Relaxed structures from a DFT study of Ni on Si's site in Si (Fd-3m)

They can include metastable forms, forms that only their symmetry keeps from distorting, and reference structures, such as a clean host or a free molecule. Many lattices were held, and may come from another functional. Learned potentials proposed many of the starting structures, and made any amorphous part.

A supercell with the defect (1 Ni and 215 Si atoms, charge -2, net moment 2 μB), relaxed in HSE06:
216
Lattice="16.3327 0 0 0 0 16.3327 0 -16.3327 0" pbc="T T T"
Si 0.678 -15.655 0.673
Si 6.124 -15.655 0.675
Si 11.572 -15.654 0.675
Si 3.4 -12.934 0.674
Si 8.848 -12.934 0.678
Si 14.291 -12.935 0.674
Si 0.679 -10.209 0.677
Si 6.124 -10.209 0.679
Si 11.57 -10.213 0.68
Si 3.399 -7.484 0.68
Si 8.847 -7.486 0.681
Si 14.29 -7.497 0.692
Si 0.679 -4.761 0.676
Si 6.121 -4.763 0.681
Si 11.569 -4.763 0.684
Si 3.399 -2.042 0.675
Si 8.837 -2.043 0.69
Si 14.293 -2.041 0.675
Si 4.764 -14.292 2.037
Si 10.212 -14.293 2.04
Si 15.653 -14.294 2.04
Si 2.042 -11.57 2.038
Si 7.487 -11.57 2.04
Si 12.933 -11.573 2.041
Si 15.653 -8.851 2.046
Si 4.763 -8.846 2.041
Si 10.21 -8.848 2.042
Si 2.04 -6.12 2.041
Si 7.485 -6.123 2.043
Si 12.931 -6.125 2.046
Si 4.76 -3.4 2.042
Si 10.207 -3.402 2.047
Si 15.653 -3.4 2.042
Si 2.04 -0.68 2.04
Si 7.481 -0.68 2.046
Si 12.933 -0.681 2.041
Si 3.404 -15.651 3.401
Si 8.85 -15.654 3.403
Si 14.294 -15.654 3.407
Si 0.682 -12.93 3.401
Si 6.125 -12.931 3.402
Si 11.572 -12.935 3.405
Si 3.401 -10.207 3.402
Si 8.848 -10.209 3.404
Si 14.292 -10.207 3.401
Si 0.678 -7.481 3.404
Si 6.124 -7.484 3.404
Si 11.569 -7.486 3.407
Si 3.398 -4.759 3.407
Si 8.846 -4.763 3.408
Si 14.291 -4.76 3.407
Si 0.679 -2.038 3.407
Si 6.124 -2.04 3.405
Si 11.572 -2.041 3.407
Si 2.04 -14.294 4.763
Si 7.489 -14.292 4.764
Si 12.933 -14.292 4.771
Si 4.763 -11.569 4.764
Si 10.211 -11.57 4.765
Si 15.652 -11.563 4.758
Si 2.042 -8.842 4.764
Si 7.487 -8.845 4.765
Si 12.932 -8.847 4.768
Si 4.763 -6.121 4.766
Si 10.211 -6.121 4.77
Si 15.656 -6.117 4.771
Si 2.04 -3.399 4.773
Si 7.486 -3.4 4.769
Si 12.94 -3.393 4.775
Si 4.765 -0.682 4.763
Si 10.215 -0.677 4.77
Si 15.655 -0.678 4.776
Si 6.126 -15.652 6.125
Si 11.587 -15.665 6.141
Si 0.687 -15.646 6.135
Si 3.403 -12.931 6.125
Si 8.852 -12.934 6.128
Si 14.302 -12.922 6.117
Si 0.682 -10.206 6.124
Si 6.125 -10.207 6.126
Si 11.572 -10.21 6.129
Si 3.4 -7.479 6.128
Si 8.848 -7.484 6.128
Si 14.291 -7.481 6.129
Si 6.121 -4.759 6.13
Si 11.575 -4.758 6.13
Si 0.668 -4.745 6.143
Si 3.4 -2.028 6.128
Si 8.854 -2.041 6.131
Si 14.296 -2.037 6.149
Si 4.763 -14.295 7.489
Si 10.219 -14.293 7.488
Si 15.64 -14.286 7.481
Si 2.04 -11.568 7.488
Si 7.489 -11.57 7.486
Si 12.933 -11.575 7.487
Si 4.764 -8.842 7.486
Si 10.212 -8.845 7.488
Si 15.653 -8.845 7.488
Si 2.039 -6.114 7.489
Si 7.487 -6.119 7.489
Si 12.941 -6.111 7.497
Si 4.754 -3.399 7.489
Si 10.226 -3.39 7.499
Si 15.684 -3.355 7.528
Si 2.027 -0.697 7.499
Si 7.488 -0.68 7.489
Si 12.98 -0.645 7.525
Si 8.856 -15.656 8.85
Si 3.389 -15.647 8.841
Si 0.687 -12.939 8.84
Si 6.126 -12.931 8.846
Si 3.404 -10.206 8.846
Si 8.85 -10.209 8.849
Si 14.294 -10.212 8.848
Si 0.678 -7.478 8.85
Si 6.124 -7.48 8.849
Si 11.572 -7.481 8.849
Si 8.853 -4.759 8.849
Si 6.119 -2.038 8.849
Si 14.431 -15.698 8.895
Si 11.586 -12.945 8.859
Si 3.384 -4.745 8.861
Si 14.295 -4.735 8.856
Si 11.605 -2.036 8.858
Si 0.603 -1.904 8.922
Si 2.032 -14.299 10.223
Si 7.488 -14.294 10.207
Si 12.979 -14.329 10.171
Si 4.766 -11.567 10.209
Si 10.214 -11.575 10.204
Si 15.655 -11.581 10.205
Si 7.481 -8.851 10.207
Si 2.04 -8.845 10.207
Si 12.933 -8.847 10.208
Si 4.756 -6.117 10.205
Si 10.194 -6.139 10.214
Si 15.651 -6.111 10.21
Si 1.997 -3.354 10.175
Si 7.486 -3.399 10.208
Si 4.749 -0.678 10.206
Si 10.225 -0.682 10.209
Si 12.926 -3.412 10.252
Ni 15.556 -0.741 10.276
Si 0.609 -15.719 11.43
Si 6.12 -15.655 11.565
Si 11.606 -15.663 11.563
Si 14.296 -12.953 11.564
Si 3.402 -12.93 11.556
Si 8.854 -12.936 11.569
Si 0.679 -10.213 11.566
Si 6.125 -10.21 11.568
Si 11.572 -10.212 11.569
Si 3.399 -7.481 11.569
Si 8.837 -7.496 11.57
Si 14.292 -7.481 11.568
Si 6.12 -4.76 11.569
Si 11.552 -4.782 11.565
Si 0.673 -4.736 11.567
Si 14.288 -2.074 11.594
Si 3.377 -2.037 11.565
Si 8.853 -2.04 11.568
Si 4.755 -14.294 12.926
Si 10.226 -14.305 12.917
Si 15.686 -14.332 12.883
Si 2.04 -11.577 12.927
Si 7.487 -11.575 12.927
Si 12.94 -11.58 12.92
Si 10.207 -8.852 12.929
Si 4.761 -8.848 12.928
Si 15.653 -8.847 12.927
Si 2.032 -6.112 12.92
Si 7.481 -6.125 12.929
Si 12.927 -6.126 12.934
Si 4.753 -3.393 12.92
Si 10.209 -3.406 12.933
Si 15.613 -3.422 12.948
Si 7.486 -0.681 12.927
Si 12.929 -0.727 12.935
Si 1.997 -0.647 12.88
Si 3.384 -15.666 14.272
Si 8.853 -15.654 14.287
Si 14.296 -15.662 14.26
Si 0.668 -12.947 14.274
Si 6.121 -12.936 14.286
Si 11.575 -12.936 14.285
Si 3.398 -10.212 14.287
Si 8.847 -10.213 14.29
Si 14.292 -10.212 14.287
Si 0.68 -7.482 14.289
Si 6.121 -7.486 14.291
Si 11.569 -7.49 14.291
Si 3.398 -4.759 14.286
Si 8.844 -4.763 14.291
Si 14.295 -4.787 14.314
Si 0.672 -2.039 14.262
Si 6.121 -2.041 14.287
Si 11.554 -2.037 14.307
Si 2.039 -14.294 15.641
Si 7.488 -14.294 15.646
Si 12.942 -14.304 15.637
Si 4.763 -11.571 15.648
Si 10.211 -11.575 15.649
Si 15.656 -11.576 15.645
Si 2.04 -8.846 15.648
Si 4.758 -6.122 15.65
Si 2.031 -3.392 15.639
Si 4.757 -0.677 15.644
Si 15.651 -0.682 15.637
Si 12.931 -8.852 15.652
Si 7.486 -8.848 15.651
Si 10.208 -6.125 15.652
Si 15.648 -6.142 15.67
Si 7.481 -3.402 15.652
Si 12.927 -3.406 15.653
Si 10.195 -0.687 15.665

A supercell with the defect (1 Ni and 215 Si atoms, charge -2), relaxed in HSE06:
216
Lattice="16.3327 0 0 0 0 16.3327 0 -16.3327 0" pbc="T T T"
Si 0.679 -15.652 0.679
Si 11.572 -15.652 0.677
Si 6.135 -15.65 0.689
Si 3.399 -12.923 0.682
Si 8.85 -12.93 0.677
Si 14.292 -12.927 0.676
Si 0.677 -10.207 0.667
Si 6.124 -10.209 0.68
Si 11.572 -10.206 0.675
Si 3.398 -7.489 0.679
Si 8.847 -7.485 0.68
Si 14.293 -7.494 0.672
Si 0.68 -4.771 0.683
Si 6.12 -4.764 0.681
Si 11.572 -4.77 0.683
Si 3.401 -2.044 0.683
Si 8.836 -2.044 0.691
Si 14.292 -2.043 0.679
Si 4.763 -14.288 2.039
Si 10.212 -14.29 2.039
Si 15.652 -14.287 2.04
Si 2.04 -11.557 2.039
Si 7.486 -11.571 2.041
Si 12.933 -11.563 2.04
Si 4.762 -8.846 2.043
Si 10.209 -8.848 2.041
Si 15.653 -8.846 2.043
Si 2.038 -6.131 2.048
Si 7.485 -6.123 2.043
Si 12.932 -6.136 2.04
Si 4.758 -3.405 2.047
Si 10.208 -3.407 2.041
Si 15.652 -3.407 2.042
Si 2.039 -0.681 2.042
Si 7.482 -0.682 2.046
Si 12.931 -0.681 2.04
Si 8.839 -15.65 3.392
Si 14.291 -15.651 3.402
Si 3.403 -15.649 3.4
Si 0.68 -12.921 3.399
Si 6.121 -12.928 3.406
Si 11.572 -12.926 3.4
Si 3.398 -10.201 3.409
Si 8.847 -10.209 3.403
Si 14.292 -10.205 3.41
Si 0.675 -7.482 3.42
Si 6.122 -7.484 3.405
Si 11.57 -7.49 3.408
Si 3.394 -4.766 3.408
Si 8.846 -4.764 3.407
Si 14.29 -4.772 3.401
Si 0.677 -2.042 3.404
Si 6.126 -2.042 3.402
Si 11.568 -2.044 3.4
Si 10.186 -0.683 4.742
Si 2.039 -14.286 4.756
Si 7.488 -14.288 4.764
Si 12.927 -14.289 4.762
Si 4.758 -11.567 4.769
Si 10.212 -11.566 4.766
Si 15.647 -11.574 4.772
Si 2.035 -8.848 4.781
Si 7.485 -8.846 4.765
Si 12.935 -8.841 4.777
Si 4.758 -6.126 4.77
Si 10.21 -6.125 4.769
Si 15.657 -6.103 4.788
Si 2.038 -3.4 4.771
Si 7.481 -3.405 4.769
Si 12.933 -3.406 4.758
Si 4.774 -0.677 4.754
Si 15.65 -0.679 4.766
Si 0.689 -15.645 6.117
Si 6.128 -15.649 6.124
Si 11.53 -15.647 6.087
Si 14.303 -12.953 6.138
Si 3.399 -12.932 6.128
Si 8.846 -12.924 6.128
Si 0.677 -10.221 6.142
Si 6.118 -10.201 6.129
Si 11.578 -10.214 6.135
Si 3.388 -7.472 6.139
Si 8.848 -7.489 6.129
Si 14.293 -7.471 6.143
Si 6.119 -4.766 6.133
Si 11.572 -4.761 6.128
Si 3.422 -2.038 6.105
Si 8.844 -2.044 6.126
Si 14.276 -2.038 6.121
Si 0.658 -4.71 6.167
Si 2.078 -0.673 7.449
Si 12.871 -0.674 7.428
Si 15.61 -14.373 7.509
Si 4.772 -14.286 7.489
Si 10.206 -14.289 7.484
Si 2.018 -11.607 7.509
Si 7.488 -11.557 7.488
Si 12.936 -11.589 7.491
Si 4.746 -8.848 7.492
Si 10.221 -8.841 7.491
Si 15.652 -8.846 7.498
Si 2.029 -6.095 7.498
Si 7.48 -6.132 7.49
Si 12.952 -6.086 7.509
Si 4.756 -3.4 7.489
Si 10.205 -3.404 7.492
Si 7.485 -0.681 7.488
Si 15.683 -3.279 7.551
Si 14.331 -15.884 8.829
Si 8.848 -15.652 8.848
Si 3.411 -15.645 8.838
Si 6.129 -12.921 8.847
Si 3.385 -10.22 8.85
Si 8.845 -4.772 8.848
Si 11.571 -2.043 8.842
Si 0.667 -13.009 8.86
Si 11.603 -12.975 8.86
Si 8.861 -10.207 8.85
Si 14.298 -10.226 8.854
Si 0.671 -7.467 8.857
Si 6.107 -7.482 8.852
Si 11.585 -7.472 8.85
Si 3.36 -4.71 8.87
Si 14.3 -4.685 8.866
Si 6.123 -2.042 8.85
Si 0.628 -1.756 8.899
Si 2.019 -14.373 10.25
Si 12.991 -14.407 10.157
Si 7.487 -14.287 10.208
Si 4.756 -11.574 10.213
Si 10.228 -11.587 10.199
Si 15.653 -11.612 10.206
Si 2.03 -8.846 10.209
Si 7.484 -8.846 10.207
Si 12.942 -8.848 10.208
Si 4.739 -6.103 10.203
Si 10.215 -6.121 10.214
Si 15.65 -6.082 10.209
Si 7.486 -3.407 10.208
Si 1.976 -3.279 10.178
Si 4.762 -0.679 10.21
Si 10.211 -0.682 10.207
Ni 15.616 -0.648 10.245
Si 12.957 -3.324 10.26
Si 0.7 -15.884 11.529
Si 14.312 -13.018 11.548
Si 6.126 -15.651 11.569
Si 11.581 -15.665 11.573
Si 3.39 -12.953 11.557
Si 8.851 -12.927 11.568
Si 0.673 -10.226 11.562
Si 6.117 -10.204 11.567
Si 11.589 -10.227 11.564
Si 3.385 -7.471 11.567
Si 8.855 -7.494 11.567
Si 14.298 -7.469 11.563
Si 6.126 -4.772 11.57
Si 0.661 -4.684 11.56
Si 11.581 -4.742 11.559
Si 3.407 -2.038 11.585
Si 8.848 -2.043 11.568
Si 14.304 -1.856 11.555
Si 15.703 -14.407 12.868
Si 4.766 -14.289 12.933
Si 10.214 -14.296 12.919
Si 2.036 -11.589 12.924
Si 7.487 -11.562 12.927
Si 12.958 -11.615 12.903
Si 10.223 -8.858 12.924
Si 4.75 -8.841 12.925
Si 15.652 -8.848 12.918
Si 2.018 -6.086 12.908
Si 7.488 -6.136 12.929
Si 12.934 -6.109 12.927
Si 4.77 -3.407 12.927
Si 10.205 -3.407 12.934
Si 15.599 -3.323 12.902
Si 7.487 -0.681 12.929
Si 2.1 -0.674 12.989
Si 12.884 -0.71 12.976
Si 8.85 -15.652 14.288
Si 14.287 -15.665 14.278
Si 3.44 -15.647 14.33
Si 0.668 -12.976 14.257
Si 6.128 -12.926 14.287
Si 11.576 -12.937 14.284
Si 3.392 -10.214 14.282
Si 8.852 -10.206 14.288
Si 14.296 -10.227 14.271
Si 0.677 -7.473 14.275
Si 6.119 -7.49 14.29
Si 11.578 -7.485 14.282
Si 3.398 -4.761 14.288
Si 8.845 -4.77 14.288
Si 14.302 -4.742 14.279
Si 0.685 -2.043 14.289
Si 6.128 -2.044 14.292
Si 11.533 -2.047 14.327
Si 7.488 -14.29 15.648
Si 12.941 -14.296 15.646
Si 4.761 -11.566 15.648
Si 10.214 -11.572 15.646
Si 15.661 -11.588 15.631
Si 12.936 -8.858 15.637
Si 2.036 -8.84 15.639
Si 10.212 -6.129 15.648
Si 15.646 -6.121 15.645
Si 15.653 -0.682 15.649
Si 2.044 -14.289 15.654
Si 7.486 -8.848 15.651
Si 4.758 -6.125 15.65
Si 2.035 -3.404 15.655
Si 7.486 -3.407 15.653
Si 12.926 -3.407 15.655
Si 4.785 -0.683 15.674
Si 10.188 -0.682 15.672
